Relaxed crystal structures

RbAuTe (P63/mmc), relaxed in PBE:
{"group": "P6_3/mmc", "cell": {"a": 4.775, "c": 10.713}, "sites": [["Rb", "2a", 0, 0, 0], ["Au", "2c", "1/3", "2/3", 0.25], ["Te", "2d", "1/3", "2/3", 0.75]]}

BaAuP (P63/mmc), relaxed in PBE:
{"group": "P6_3/mmc", "cell": {"a": 4.451, "c": 9.146}, "sites": [["Ba", "2a", 0, 0, 0], ["Au", "2c", "1/3", "2/3", 0.25], ["P", "2d", "1/3", "2/3", 0.75]]}

BaAgP (P63/mmc), relaxed in PBE:
{"group": "P6_3/mmc", "cell": {"a": 4.514, "c": 8.994}, "sites": [["Ba", "2a", 0, 0, 0], ["Ag", "2c", "1/3", "2/3", 0.25], ["P", "2d", "1/3", "2/3", 0.75]]}

YHTe (P63/mmc), relaxed in PBE:
{"group": "P6_3/mmc", "cell": {"a": 3.988, "c": 8.587}, "sites": [["Te", "2a", 0, 0, 0], ["Y", "2c", "1/3", "2/3", 0.25], ["H", "2d", "1/3", "2/3", 0.75]]}

ZrPH (P63/mmc), relaxed in PBE:
{"group": "P6_3/mmc", "cell": {"a": 3.554, "c": 7.126}, "sites": [["P", "2a", 0, 0, 0], ["Zr", "2c", "1/3", "2/3", 0.25], ["H", "2d", "1/3", "2/3", 0.75]]}

ZrAsH (P63/mmc), relaxed in PBE:
{"group": "P6_3/mmc", "cell": {"a": 3.615, "c": 7.456}, "sites": [["As", "2a", 0, 0, 0], ["Zr", "2c", "1/3", "2/3", 0.25], ["H", "2d", "1/3", "2/3", 0.75]]}

HfAsH (P63/mmc), relaxed in PBE:
{"group": "P6_3/mmc", "cell": {"a": 3.583, "c": 7.435}, "sites": [["As", "2a", 0, 0, 0], ["Hf", "2c", "1/3", "2/3", 0.25], ["H", "2d", "1/3", "2/3", 0.75]]}

HfPH (P63/mmc), relaxed in PBE:
{"group": "P6_3/mmc", "cell": {"a": 3.519, "c": 7.113}, "sites": [["P", "2a", 0, 0, 0], ["Hf", "2c", "1/3", "2/3", 0.25], ["H", "2d", "1/3", "2/3", 0.75]]}

ScHSe (P63/mmc), relaxed in PBE:
{"group": "P6_3/mmc", "cell": {"a": 3.6, "c": 7.557}, "sites": [["Se", "2a", 0, 0, 0], ["Sc", "2c", "1/3", "2/3", 0.25], ["H", "2d", "1/3", "2/3", 0.75]]}

SrAgP (P63/mmc), relaxed in PBE:
{"group": "P6_3/mmc", "cell": {"a": 4.424, "c": 8.392}, "sites": [["Sr", "2a", 0, 0, 0], ["Ag", "2c", "1/3", "2/3", 0.25], ["P", "2d", "1/3", "2/3", 0.75]]}

SrCuP (P63/mmc), relaxed in PBE:
{"group": "P6_3/mmc", "cell": {"a": 4.125, "c": 8.557}, "sites": [["Sr", "2a", 0, 0, 0], ["Cu", "2c", "1/3", "2/3", 0.25], ["P", "2d", "1/3", "2/3", 0.75]]}

LiBaAs (P63/mmc), relaxed in PBE:
{"group": "P6_3/mmc", "cell": {"a": 4.637, "c": 8.856}, "sites": [["Ba", "2a", 0, 0, 0], ["Li", "2c", "1/3", "2/3", 0.25], ["As", "2d", "1/3", "2/3", 0.75]]}

NaBaAs (P63/mmc), relaxed in PBE:
{"group": "P6_3/mmc", "cell": {"a": 5.001, "c": 8.518}, "sites": [["Ba", "2a", 0, 0, 0], ["Na", "2c", "1/3", "2/3", 0.25], ["As", "2d", "1/3", "2/3", 0.75]]}
